Relaxed point defects in GaSbO3 (Pnma)

Each is one defect in a periodic cell, named by the atoms that it adds and removes. Nearby atoms may have rearranged, and its site needn't be the most stable one. Unless it was free, the lattice is the bulk crystal's, which may come from another functional.

Sn in place of one Ga atom (Ga15O48Sb16Sn, charge +1), loosely relaxed in r2SCAN:
80
Lattice="5.9257 -7.4788 0 5.9257 7.4788 0 0 0 12.2761" pbc="T T T"
O 6.731 -4.679 0.08
O 0.803 -0.928 0.08
O 6.641 -0.912 0.108
O 6.64 2.782 0.11
Sb 4.506 -4.692 0.505
Sb 10.429 -0.916 0.506
Sb 4.506 -0.988 0.571
Sb 4.502 2.86 0.57
O 7.62 -2.791 1.593
O 1.74 0.935 1.567
O 7.61 0.936 1.635
O 7.621 4.663 1.592
Ga 7.342 -4.674 2.151
Ga 1.417 -0.934 2.152
Ga 7.343 -0.95 2.207
Ga 7.342 2.821 2.207
O 5.483 -4.686 2.429
O 5.483 6.557 2.429
O 5.484 -0.947 2.466
O 5.484 2.819 2.466
O 2.506 -0.944 3.662
O 8.444 -0.929 3.701
O 2.506 2.816 3.661
O 8.444 2.8 3.701
Ga 4.377 -4.681 3.95
Ga 10.303 -0.926 3.95
Ga 4.353 -0.957 3.955
Ga 4.353 2.83 3.954
O 4.657 -2.818 4.522
O 4.647 0.936 4.496
O 10.6 0.936 4.53
O 4.658 4.69 4.523
Sb 7.445 -4.657 5.619
Sb 1.519 -0.95 5.619
Sb 7.459 -0.928 5.655
Sb 7.459 2.799 5.655
O 3.721 -4.68 6.038
O 3.697 -0.939 5.995
O 9.648 -0.927 6.039
O 3.696 2.812 5.994
O 8.141 -2.794 6.244
O 2.189 0.936 6.196
O 8.147 0.936 6.243
O 8.141 4.666 6.244
Sb 4.374 0.937 6.537
Sb 4.392 -2.808 6.615
Sb 10.336 0.936 6.621
Sb 4.392 4.68 6.615
O 7.171 -4.667 7.714
O 1.246 -0.94 7.714
O 7.192 -0.924 7.75
O 7.193 2.796 7.75
Ga 7.486 -2.802 8.313
Ga 1.467 0.936 8.253
Ga 7.513 0.936 8.309
Ga 7.487 4.674 8.313
O 3.331 0.937 8.526
O 3.417 -2.81 8.583
O 9.342 -2.798 8.584
O 9.362 0.936 8.58
O 6.386 -6.543 9.829
O 6.378 -2.818 9.82
O 6.411 0.935 9.846
O 6.378 4.689 9.82
Ga 4.528 -2.875 10.078
Ga 10.459 0.935 10.088
Ga 4.528 4.746 10.078
Sn 4.432 0.934 10.161
O 4.236 -4.701 10.684
O 4.201 -1.024 10.701
O 10.161 -0.906 10.684
O 4.204 2.894 10.701
Sb 7.364 -2.792 11.778
Sb 1.457 0.936 11.766
Sb 7.362 4.663 11.778
Sb 7.4 0.935 11.857
O 5.218 -6.543 12.194
O 5.204 -2.833 12.191
O 5.091 0.936 12.214
O 5.203 4.705 12.191

Sn in place of one Ga atom (Ga15O48Sb16Sn, charge -1), loosely relaxed in r2SCAN:
80
Lattice="5.9257 -7.4788 0 5.9257 7.4788 0 0 0 12.2761" pbc="T T T"
O 6.726 -4.655 0.104
O 5.398 -2.65 0.121
O 0.811 -1.025 0.077
O 7.14 -0.762 0.135
O 6.57 2.53 0.117
Sb 4.493 2.604 0.446
Sb 4.647 -4.618 0.487
Sb 10.52 -1 0.475
Sb 4.201 -1.109 0.654
O 1.696 0.91 1.548
O 7.731 -2.796 1.607
O 7.565 4.55 1.617
O 7.812 1.013 1.765
Ga 7.357 -4.677 2.13
Ga 1.434 -0.988 2.122
Ga 7.358 -0.893 2.151
Ga 7.295 2.775 2.303
O 5.482 -0.873 2.386
O 5.51 -4.643 2.508
O 5.444 2.729 2.484
O 5.518 6.497 2.464
O 2.503 -0.898 3.636
O 2.48 2.741 3.65
O 8.448 -0.957 3.681
O 8.442 2.87 3.809
Ga 4.356 -0.855 3.909
Ga 4.402 -4.623 4.022
Ga 10.308 -0.956 3.951
Ga 4.316 2.765 3.953
O 4.634 -2.657 4.514
O 4.671 0.925 4.53
O 10.611 0.925 4.51
O 4.592 4.621 4.53
Sb 7.321 -4.574 5.537
Sb 1.442 -0.976 5.555
Sb 7.532 -0.853 5.668
Sb 7.406 2.805 5.662
O 3.987 -4.61 6.028
O 9.675 -0.925 6.03
O 1.633 0.979 6.043
O 3.575 2.708 5.995
O 3.519 -0.783 6.066
O 8.146 -2.758 6.228
O 8.271 1.037 6.204
O 8.183 4.611 6.185
Sb 4.376 -2.681 6.597
Sb 10.406 0.959 6.594
Sb 4.297 4.618 6.607
Sb 4.399 0.963 6.664
O 6.933 -4.524 7.625
O 1.146 -1.009 7.625
O 7.302 -0.83 7.766
O 7.217 2.786 7.762
Ga 1.335 0.987 8.065
O 3.149 1.137 8.22
Ga 7.42 -2.755 8.326
Ga 7.464 4.69 8.293
Ga 7.649 0.984 8.417
O 3.399 -2.836 8.526
O 9.273 -2.851 8.614
O 9.489 1.012 8.579
O 6.401 -6.561 9.718
O 6.318 -2.626 9.838
O 6.348 4.675 9.78
Sn 4.691 0.654 9.936
Ga 4.471 -2.87 10.05
Ga 10.523 0.91 10.108
O 6.925 1.003 10.127
Ga 4.499 4.612 10.087
O 4.384 -4.641 10.681
O 10.186 -0.977 10.668
O 4.278 2.754 10.663
O 3.674 -1.441 10.958
Sb 1.439 0.91 11.74
Sb 7.422 -2.707 11.827
Sb 7.272 4.491 11.783
Sb 7.86 1.016 11.92
O 5.258 -6.566 12.13
O 4.838 0.615 12.225
O 5.194 4.569 12.189

Sn in place of one Ga atom (Ga15O48Sb16Sn, atomic moments summing to 0.9 μB), loosely relaxed in r2SCAN:
80
Lattice="5.9257 -7.4788 0 5.9257 7.4788 0 0 0 12.2761" pbc="T T T"
O 5.227 -2.865 0.017
O 5.229 4.738 0.016
O 6.74 -4.686 0.114
O 0.821 -0.922 0.113
O 6.664 -0.944 0.129
O 6.663 2.815 0.129
Sb 4.493 -4.697 0.534
Sb 10.417 -0.91 0.533
Sb 4.531 -0.996 0.552
Sb 4.532 2.868 0.551
O 7.659 -2.802 1.63
O 1.775 0.937 1.576
O 7.621 0.936 1.619
O 7.66 4.673 1.63
Ga 1.427 -0.921 2.148
Ga 7.351 -4.686 2.15
Ga 7.353 -0.94 2.209
Ga 7.353 2.811 2.209
O 5.491 -4.703 2.457
O 5.495 -0.959 2.477
O 5.495 2.831 2.478
O 5.491 6.575 2.454
O 2.492 -0.89 3.68
O 8.47 -0.911 3.701
O 2.492 2.762 3.682
O 8.469 2.782 3.702
Ga 4.345 -0.925 3.949
Ga 4.401 -4.672 3.985
Ga 10.328 -0.935 3.984
Ga 4.345 2.797 3.951
O 4.619 -2.772 4.521
O 4.726 0.935 4.47
O 4.619 4.644 4.521
O 10.617 0.935 4.573
Sb 7.355 -4.638 5.567
Sb 1.431 -0.969 5.565
Sb 7.512 -0.948 5.666
Sb 7.511 2.82 5.666
O 3.681 -0.807 6.007
O 3.682 2.678 6.007
O 3.746 -4.661 6.055
O 9.671 -0.945 6.056
O 1.786 0.936 6.096
O 2.271 -2.775 6.193
O 8.198 -2.833 6.194
O 8.16 0.936 6.272
Sb 4.578 0.935 6.541
Sb 4.363 -2.736 6.604
Sb 4.363 4.608 6.605
Sb 10.309 0.936 6.661
O 7.116 -4.621 7.662
O 1.189 -0.986 7.661
O 7.224 -0.961 7.754
O 7.223 2.833 7.754
Ga 1.449 0.935 8.118
O 3.354 0.936 8.223
Ga 7.485 -2.82 8.331
Ga 7.485 0.936 8.334
Ga 7.485 4.692 8.33
O 3.417 -2.804 8.58
O 9.342 -2.804 8.581
O 9.331 0.936 8.628
O 6.4 -6.544 9.738
O 6.392 -2.865 9.846
O 6.319 0.935 9.799
O 6.393 4.738 9.845
Ga 4.534 -2.905 10.076
Sn 4.276 0.936 10.092
Ga 10.481 0.935 10.097
Ga 4.535 4.776 10.076
O 4.244 -4.7 10.703
O 4.24 -1.134 10.732
O 10.168 -0.908 10.702
O 4.241 3.005 10.732
Sb 7.369 -2.807 11.815
Sb 1.453 0.936 11.766
Sb 7.312 0.936 11.826
Sb 7.371 4.678 11.814
O 5.186 -6.545 12.189
O 5.173 0.935 12.249

Sn in place of one Ga atom (Ga15O48Sb16Sn, charge +1), relaxed in HSE06:
80
Lattice="5.9257 -7.4788 0 5.9257 7.4788 0 0 0 12.2761" pbc="T T T"
O 6.716 -4.679 0.09
O 0.789 -0.932 0.09
O 6.629 -0.907 0.11
O 6.631 2.778 0.111
Sb 4.512 -4.691 0.452
Sb 4.512 -0.991 0.515
Sb 10.438 -0.916 0.452
Sb 4.512 2.863 0.514
O 7.573 -2.793 1.616
O 1.695 0.933 1.591
O 7.574 4.66 1.616
O 7.558 0.933 1.661
Ga 7.287 -4.678 2.188
Ga 7.288 -0.956 2.245
Ga 1.361 -0.935 2.188
Ga 7.287 2.822 2.245
O 5.437 -4.689 2.417
O 5.437 6.553 2.418
O 5.436 -0.953 2.451
O 5.436 2.816 2.451
O 2.46 -0.95 3.67
O 8.403 -0.935 3.708
O 2.46 2.814 3.67
O 8.403 2.798 3.708
Ga 4.326 -4.683 3.914
Ga 4.297 -0.962 3.918
Ga 10.252 -0.929 3.914
Ga 4.297 2.83 3.918
O 4.615 -2.822 4.501
O 4.604 0.934 4.47
O 10.553 0.933 4.505
O 4.615 4.688 4.501
Sb 7.454 -4.659 5.677
Sb 1.528 -0.946 5.677
Sb 7.468 -0.928 5.709
Sb 7.469 2.8 5.71
O 3.711 -4.679 6.035
O 3.689 -0.939 5.985
O 9.636 -0.928 6.035
O 3.688 2.811 5.986
O 8.15 -2.796 6.25
O 2.205 0.937 6.206
O 8.16 0.936 6.247
O 8.151 4.669 6.249
Sb 4.368 0.936 6.489
Sb 4.384 -2.808 6.561
Sb 10.33 0.935 6.564
Sb 4.383 4.68 6.561
O 7.216 -4.669 7.738
O 1.29 -0.933 7.738
O 7.238 -0.92 7.77
O 7.238 2.797 7.77
Ga 7.534 -2.8 8.347
Ga 1.528 0.938 8.297
Ga 7.572 0.938 8.34
Ga 7.535 4.677 8.347
O 3.382 0.938 8.538
O 3.455 -2.803 8.577
O 9.38 -2.796 8.577
O 9.411 0.94 8.569
O 6.429 -6.539 9.84
O 6.418 -2.81 9.829
O 6.418 4.691 9.829
O 6.466 0.939 9.851
Ga 4.578 -2.871 10.041
Ga 4.578 4.747 10.041
Sn 4.508 0.937 10.124
Ga 10.512 0.938 10.052
O 4.286 -4.695 10.66
O 4.248 -1.01 10.677
O 10.21 -0.907 10.66
O 4.251 2.885 10.676
Sb 7.352 -2.791 11.835
Sb 1.447 0.934 11.823
Sb 7.352 4.661 11.834
Sb 7.399 0.935 11.912
O 5.225 -6.543 12.192
O 5.214 -2.831 12.191
O 5.092 0.937 12.184
O 5.213 4.702 12.19

Sn in place of one Ga atom (Ga15O48Sb16Sn, atomic moments summing to 0.9 μB), relaxed in HSE06:
80
Lattice="5.9257 -7.4788 0 5.9257 7.4788 0 0 0 12.2761" pbc="T T T"
O 5.246 -2.861 0.024
O 5.244 4.733 0.024
O 6.732 -4.691 0.131
O 0.81 -0.92 0.131
O 6.649 -0.943 0.134
O 6.646 2.814 0.134
Sb 4.509 -4.696 0.478
Sb 4.53 -0.996 0.494
Sb 10.431 -0.911 0.478
Sb 4.529 2.867 0.493
O 1.719 0.935 1.606
O 7.577 0.934 1.64
O 7.616 -2.802 1.656
O 7.616 4.669 1.655
Ga 7.294 -4.686 2.192
Ga 1.368 -0.925 2.189
Ga 7.296 -0.941 2.243
Ga 7.295 2.809 2.243
O 5.442 -4.704 2.446
O 5.442 6.57 2.444
O 5.446 -0.958 2.459
O 5.445 2.824 2.459
O 2.445 -0.897 3.694
O 8.423 -0.913 3.708
O 2.446 2.764 3.696
O 8.42 2.778 3.709
Ga 4.341 -4.675 3.946
Ga 4.289 -0.921 3.913
Ga 10.269 -0.936 3.946
Ga 4.291 2.79 3.914
O 4.576 -2.771 4.491
O 4.675 0.934 4.452
O 10.57 0.934 4.544
O 4.582 4.64 4.491
Sb 7.358 -4.635 5.624
Sb 1.432 -0.969 5.624
Sb 7.514 -0.949 5.718
Sb 7.511 2.819 5.718
O 3.732 -4.661 6.038
O 9.659 -0.947 6.04
O 3.666 -0.805 6.003
O 3.673 2.676 6.003
O 1.775 0.938 6.128
O 2.285 -2.777 6.194
O 8.216 -2.831 6.194
O 8.174 0.936 6.284
Sb 4.357 -2.737 6.547
Sb 4.574 0.935 6.502
Sb 4.361 4.609 6.548
Sb 10.307 0.936 6.605
O 7.17 -4.613 7.693
O 1.238 -0.99 7.693
O 7.266 -0.963 7.775
O 7.263 2.839 7.775
Ga 1.503 0.938 8.153
O 3.403 0.937 8.218
Ga 7.539 -2.818 8.37
Ga 7.534 0.938 8.367
Ga 7.536 4.694 8.37
O 3.459 -2.802 8.565
O 9.387 -2.797 8.565
O 9.37 0.941 8.624
O 6.453 -6.539 9.749
O 6.349 0.937 9.792
O 6.438 -2.858 9.861
O 6.437 4.737 9.861
Ga 4.587 -2.898 10.035
Ga 4.586 4.773 10.036
Sn 4.336 0.936 10.06
Ga 10.544 0.938 10.055
O 4.304 -4.69 10.678
O 4.283 -1.131 10.703
O 10.227 -0.913 10.679
O 4.284 3.003 10.701
Sb 1.464 0.934 11.832
Sb 7.366 -2.807 11.874
Sb 7.306 0.936 11.876
Sb 7.366 4.676 11.872
O 5.225 -6.545 12.171
O 5.188 0.935 12.227

Sn in place of one Ga atom (Ga15O48Sb16Sn, charge -1), loosely relaxed in HSE06:
80
Lattice="5.9257 -7.4788 0 5.9257 7.4788 0 0 0 12.2761" pbc="T T T"
O 6.541 2.542 0.041
O 6.713 -4.641 0.127
O 5.424 -2.627 0.119
O 6.727 6.458 0.131
O 7.175 -0.734 0.179
Sb 4.655 -4.595 0.431
Sb 10.525 -1.005 0.441
Sb 4.498 2.624 0.41
Sb 4.19 -1.098 0.554
O 7.693 -2.789 1.628
O 1.643 0.921 1.57
O 7.548 4.525 1.655
O 7.777 1.081 1.778
Ga 7.307 -4.659 2.171
Ga 1.374 -0.979 2.16
Ga 7.304 -0.852 2.165
O 5.429 -0.831 2.319
Ga 7.286 2.798 2.4
O 5.472 -4.626 2.519
O 5.448 2.713 2.492
O 5.468 6.473 2.456
O 2.468 -0.904 3.621
O 2.471 2.708 3.626
O 8.399 -0.931 3.661
Ga 4.309 -0.842 3.819
Ga 10.248 -0.957 3.914
Ga 4.278 2.742 3.907
O 8.417 2.864 3.893
Ga 4.388 -4.63 4.017
O 4.628 -2.586 4.493
O 4.61 0.9 4.521
O 10.608 0.885 4.492
O 4.527 4.604 4.504
Sb 7.334 -4.584 5.587
Sb 1.436 -1.036 5.625
Sb 7.55 -0.813 5.714
Sb 7.319 2.786 5.707
O 4.277 -4.591 5.974
O 9.642 -0.925 5.999
O 3.513 2.676 5.998
O 3.433 -0.794 6.098
O 1.506 0.937 6.099
O 8.143 -2.734 6.236
O 8.347 1.121 6.167
O 8.236 4.503 6.172
Sb 4.398 -2.66 6.538
Sb 10.427 0.954 6.542
Sb 4.268 4.616 6.547
Sb 4.37 0.933 6.632
O 6.982 -4.505 7.638
O 1.142 -1.117 7.652
O 7.351 -0.777 7.774
O 7.172 2.742 7.795
Ga 1.352 0.98 8.088
O 3.154 1.07 8.203
Ga 7.464 -2.749 8.34
Ga 7.497 4.633 8.348
O 3.426 -2.901 8.489
Ga 7.68 0.984 8.499
O 9.305 -2.822 8.597
O 9.498 1.056 8.612
O 6.425 -6.575 9.7
O 6.351 -2.601 9.804
O 6.39 4.616 9.832
Sn 4.74 0.689 9.922
Ga 4.527 -2.873 9.966
Ga 4.537 4.62 10.044
Ga 10.569 0.902 10.079
O 6.961 0.913 10.185
O 4.436 -4.612 10.668
O 10.249 -1.002 10.655
O 4.258 2.804 10.662
O 3.805 -1.39 10.848
Sb 1.424 0.918 11.817
Sb 7.427 -2.687 11.889
Sb 7.271 4.485 11.857
Sb 7.87 1.045 11.974
O 5.268 -6.56 12.1
O 4.819 0.635 12.177
O 5.23 4.573 12.241
